Relaxed structures from a DFT study of Co(CO)2(NO) adsorbed on Co(0001)

They can include metastable forms and reference structures, such as a clean host or a free molecule. Learned potentials proposed many of the starting structures, and made any amorphous part.

A slab (C2Co65NO3, net moment 101.7 μB), relaxed in rev-vdW-DF2 with the first 32 atoms held:
71
Lattice="9.913 0 0 -4.9565 8.5849 0 0 0 25" pbc="T T F"
Co 0 1.431 6
Co 2.478 1.431 6
Co 4.957 1.431 6
Co 7.435 1.431 6
Co -1.239 3.577 6
Co 1.239 3.577 6
Co 3.717 3.577 6
Co 6.196 3.577 6
Co -2.478 5.723 6
Co 0 5.723 6
Co 2.478 5.723 6
Co 4.957 5.723 6
Co -3.717 7.87 6
Co -1.239 7.87 6
Co 1.239 7.87 6
Co 3.717 7.87 6
Co 1.239 0.715 8.001
Co 3.717 0.715 8.001
Co 6.196 0.715 8.001
Co 8.674 0.715 8.001
Co 0 2.862 8.001
Co 2.478 2.862 8.001
Co 4.957 2.862 8.001
Co 7.435 2.862 8.001
Co -1.239 5.008 8.001
Co 1.239 5.008 8.001
Co 3.717 5.008 8.001
Co 6.196 5.008 8.001
Co -2.478 7.154 8.001
Co 0 7.154 8.001
Co 2.478 7.154 8.001
Co 4.957 7.154 8.001
Co -0.002 1.424 10.043
Co 2.485 1.435 10.032
Co 4.963 1.419 10.008
Co 7.447 1.43 10.035
Co -1.245 3.573 10.046
Co 1.237 3.582 10.028
Co 3.7 3.591 10.009
Co 6.215 3.58 9.995
Co -2.478 5.723 10.031
Co -0.001 5.729 10.034
Co 2.477 5.717 10.031
Co 4.954 5.712 10.036
Co -3.715 7.867 10.023
Co -1.233 7.863 10.047
Co 1.237 7.869 10.044
Co 3.723 7.877 10.036
Co 4.956 2.889 11.897
Co 1.26 0.715 11.953
Co 3.705 0.706 11.995
Co 8.738 0.671 12.05
Co 0.024 2.877 11.957
Co 2.461 2.857 12.034
Co -1.237 5.019 11.971
Co 1.22 5.021 11.974
Co 6.213 5.003 11.964
Co -2.489 7.148 11.969
Co 2.49 7.114 11.952
Co 4.969 7.126 11.954
Co 6.191 0.713 12.079
Co 7.429 2.892 12.074
Co 3.713 5.009 12.062
Co 0.002 7.158 12.077
C 3.769 3.503 13.283
N 7.267 1.631 13.41
C 0.04 8.461 13.39
O 8.252 1.016 13.978
Co 5.66 2.2 13.976
O 4.889 0.274 14.545
O 4.071 3.261 14.472

A slab (C2Co65NO3, net moment 102.6 μB), relaxed in rev-vdW-DF2 with the first 32 atoms held:
71
Lattice="9.913 0 0 -4.9565 8.5849 0 0 0 25" pbc="T T F"
Co 0 1.431 6
Co 2.478 1.431 6
Co 4.957 1.431 6
Co 7.435 1.431 6
Co -1.239 3.577 6
Co 1.239 3.577 6
Co 3.717 3.577 6
Co 6.196 3.577 6
Co -2.478 5.723 6
Co 0 5.723 6
Co 2.478 5.723 6
Co 4.957 5.723 6
Co -3.717 7.87 6
Co -1.239 7.87 6
Co 1.239 7.87 6
Co 3.717 7.87 6
Co 1.239 0.715 8.001
Co 3.717 0.715 8.001
Co 6.196 0.715 8.001
Co 8.674 0.715 8.001
Co 0 2.862 8.001
Co 2.478 2.862 8.001
Co 4.957 2.862 8.001
Co 7.435 2.862 8.001
Co -1.239 5.008 8.001
Co 1.239 5.008 8.001
Co 3.717 5.008 8.001
Co 6.196 5.008 8.001
Co -2.478 7.154 8.001
Co 0 7.154 8.001
Co 2.478 7.154 8.001
Co 4.957 7.154 8.001
Co 0.007 1.435 10.033
Co 2.466 1.441 10.003
Co 4.971 1.436 10.04
Co 7.44 1.439 10.041
Co -1.242 3.576 10.04
Co 1.243 3.577 10.041
Co -2.477 5.717 10.027
Co 0.01 5.731 10.045
Co 2.486 5.718 10.037
Co 4.959 5.718 10.03
Co -3.71 7.878 10.041
Co -1.234 7.85 10.017
Co 1.245 7.872 10.039
Co 3.723 7.865 10.027
Co 3.73 3.562 10.059
Co 6.2 3.564 10.06
Co 3.688 0.69 11.927
Co 6.222 0.694 12.021
Co 8.7 0.691 11.95
Co -0.005 2.883 11.961
Co 7.481 2.886 12.028
Co -1.222 5.037 11.966
Co 1.251 5.015 11.978
Co 3.724 4.989 11.973
Co 6.178 5.024 11.963
Co -2.483 7.12 11.959
Co 0.001 7.191 12.007
Co 2.487 7.151 11.967
Co 4.96 7.151 11.969
Co 1.199 0.694 12.052
Co 2.473 2.894 12.052
Co 4.977 2.857 12.08
N 2.494 1.397 13.169
C 6.213 2.097 13.529
Co 4.776 1.069 13.98
O 7.123 2.687 14.118
O 2.896 1.278 14.395
C 5.455 0.079 15.284
O 1.037 7.996 16.052

A slab (C2Co65NO3, net moment 102.4 μB), relaxed in rev-vdW-DF2 with the first 32 atoms held:
71
Lattice="9.913 0 0 -4.9565 8.5849 0 0 0 25" pbc="T T F"
Co 0 1.431 6
Co 2.478 1.431 6
Co 4.957 1.431 6
Co 7.435 1.431 6
Co -1.239 3.577 6
Co 1.239 3.577 6
Co 3.717 3.577 6
Co 6.196 3.577 6
Co -2.478 5.723 6
Co 0 5.723 6
Co 2.478 5.723 6
Co 4.957 5.723 6
Co -3.717 7.87 6
Co -1.239 7.87 6
Co 1.239 7.87 6
Co 3.717 7.87 6
Co 1.239 0.715 8.001
Co 3.717 0.715 8.001
Co 6.196 0.715 8.001
Co 8.674 0.715 8.001
Co 0 2.862 8.001
Co 2.478 2.862 8.001
Co 4.957 2.862 8.001
Co 7.435 2.862 8.001
Co -1.239 5.008 8.001
Co 1.239 5.008 8.001
Co 3.717 5.008 8.001
Co 6.196 5.008 8.001
Co -2.478 7.154 8.001
Co 0 7.154 8.001
Co 2.478 7.154 8.001
Co 4.957 7.154 8.001
Co 0.012 1.423 10.023
Co 2.479 1.428 10.042
Co 4.957 1.423 10.033
Co 7.441 1.427 10.021
Co -1.234 3.558 10.004
Co 1.24 3.586 10.03
Co 3.719 3.572 10.024
Co 6.198 3.587 10.043
Co -2.489 5.724 10.021
Co -0.003 5.722 10.021
Co 4.965 5.711 10.041
Co 1.267 7.864 10.009
Co 3.733 7.864 10.01
Co 2.474 5.718 10.051
Co -3.689 7.853 10.072
Co -1.242 7.86 10.056
Co 7.439 2.825 11.943
Co 1.241 0.707 12.033
Co 3.72 0.747 12.009
Co 6.201 0.727 11.955
Co 8.677 0.706 11.958
Co 0.008 2.843 11.951
Co 2.46 2.885 11.962
Co 4.944 2.858 11.956
Co -1.264 4.929 11.956
Co 3.693 4.99 11.971
Co 0.051 7.235 11.959
Co 2.514 7.159 12.027
Co 4.937 7.163 11.961
Co 1.19 5.012 12.082
Co 6.126 4.985 12.061
Co -2.414 7.175 12.221
N -2.198 5.712 13.374
C 1.596 6.4 13.401
C -2.731 8.582 13.486
Co -0.46 6.024 13.879
O 6.732 5.125 13.988
O 1.289 6.37 14.61
O 2.356 0.155 14.654

A slab (C2Co65NO3, net moment 102.7 μB), relaxed in rev-vdW-DF2 with the first 32 atoms held:
71
Lattice="9.913 0 0 -4.9565 8.5849 0 0 0 25" pbc="T T F"
Co 0 1.431 6
Co 2.478 1.431 6
Co 4.957 1.431 6
Co 7.435 1.431 6
Co -1.239 3.577 6
Co 1.239 3.577 6
Co 3.717 3.577 6
Co 6.196 3.577 6
Co -2.478 5.723 6
Co 0 5.723 6
Co 2.478 5.723 6
Co 4.957 5.723 6
Co -3.717 7.87 6
Co -1.239 7.87 6
Co 1.239 7.87 6
Co 3.717 7.87 6
Co 1.239 0.715 8.001
Co 3.717 0.715 8.001
Co 6.196 0.715 8.001
Co 8.674 0.715 8.001
Co 0 2.862 8.001
Co 2.478 2.862 8.001
Co 4.957 2.862 8.001
Co 7.435 2.862 8.001
Co -1.239 5.008 8.001
Co 1.239 5.008 8.001
Co 3.717 5.008 8.001
Co 6.196 5.008 8.001
Co -2.478 7.154 8.001
Co 0 7.154 8.001
Co 2.478 7.154 8.001
Co 4.957 7.154 8.001
Co 2.483 1.423 10.041
Co 7.44 1.424 10.043
Co -1.235 3.57 10.045
Co 1.238 3.572 10.021
Co 3.729 3.573 10.021
Co 6.2 3.57 10.044
Co -2.474 5.719 10.037
Co 0.003 5.721 10.036
Co 2.483 5.717 10.029
Co 4.963 5.721 10.036
Co -3.707 7.876 10.039
Co -1.239 7.876 10.038
Co 1.244 7.864 10.03
Co 3.724 7.866 10.031
Co 0.019 1.424 10.052
Co 4.947 1.423 10.053
Co 6.212 0.712 11.973
Co 8.661 0.713 11.975
Co 0.005 2.871 11.982
Co 2.482 2.907 11.952
Co 4.957 2.87 11.983
Co 7.436 2.862 11.981
Co -1.236 5.002 11.977
Co 1.243 5.004 11.968
Co 3.719 5.005 11.967
Co 6.196 5.002 11.977
Co -2.476 7.133 11.969
Co 0.009 7.131 11.964
Co 2.482 7.143 11.961
Co 4.954 7.132 11.963
Co 1.199 0.682 12.086
Co 3.762 0.681 12.088
C 0.751 0.649 13.872
C 4.182 0.615 13.88
Co 2.474 1.569 13.925
O 0.015 0.339 14.742
O 4.898 0.278 14.757
N 2.48 2.499 15.272
O 2.48 3.292 16.121

A slab (C2Co65NO3, net moment 102 μB), relaxed in rev-vdW-DF2 with the first 32 atoms held:
71
Lattice="9.913 0 0 -4.9565 8.5849 0 0 0 25" pbc="T T F"
Co 0 1.431 6
Co 2.478 1.431 6
Co 4.957 1.431 6
Co 7.435 1.431 6
Co -1.239 3.577 6
Co 1.239 3.577 6
Co 3.717 3.577 6
Co 6.196 3.577 6
Co -2.478 5.723 6
Co 0 5.723 6
Co 2.478 5.723 6
Co 4.957 5.723 6
Co -3.717 7.87 6
Co -1.239 7.87 6
Co 1.239 7.87 6
Co 3.717 7.87 6
Co 1.239 0.715 8.001
Co 3.717 0.715 8.001
Co 6.196 0.715 8.001
Co 8.674 0.715 8.001
Co 0 2.862 8.001
Co 2.478 2.862 8.001
Co 4.957 2.862 8.001
Co 7.435 2.862 8.001
Co -1.239 5.008 8.001
Co 1.239 5.008 8.001
Co 3.717 5.008 8.001
Co 6.196 5.008 8.001
Co -2.478 7.154 8.001
Co 0 7.154 8.001
Co 2.478 7.154 8.001
Co 4.957 7.154 8.001
Co 0.008 1.425 10.03
Co 2.465 1.443 10.014
Co 4.975 1.438 9.996
Co -1.242 3.565 10.049
Co 1.246 3.577 10.028
Co 3.722 3.591 10.038
Co 6.215 3.578 10.037
Co -2.471 5.722 10.031
Co 0.012 5.713 10.027
Co 2.494 5.717 10.048
Co 4.949 5.714 10.04
Co -1.238 7.828 9.998
Co -3.703 7.867 10.046
Co 1.247 7.879 10.027
Co 3.723 7.866 10.025
Co 7.429 1.432 10.071
Co 3.711 0.644 11.864
Co 6.219 5.041 11.948
Co 8.696 0.699 11.964
Co 0.033 2.845 11.96
Co 2.461 2.854 12.02
Co 4.962 2.855 11.991
Co 7.468 2.873 12.045
Co -1.23 5.02 11.966
Co 1.229 5.013 11.96
Co 0.025 7.134 11.965
Co 2.474 7.174 11.961
Co 4.953 7.16 11.961
Co 1.245 0.689 12.065
Co 6.17 0.699 12.094
Co 3.725 5.071 12.088
Co -2.487 7.155 12.08
C 2.605 0.055 13.318
N 3.687 3.094 13.413
C 6.311 1.843 13.612
Co 4.518 1.481 13.882
O 3.827 4.285 13.922
O 7.175 2.447 14.231
O 2.97 0.317 14.476
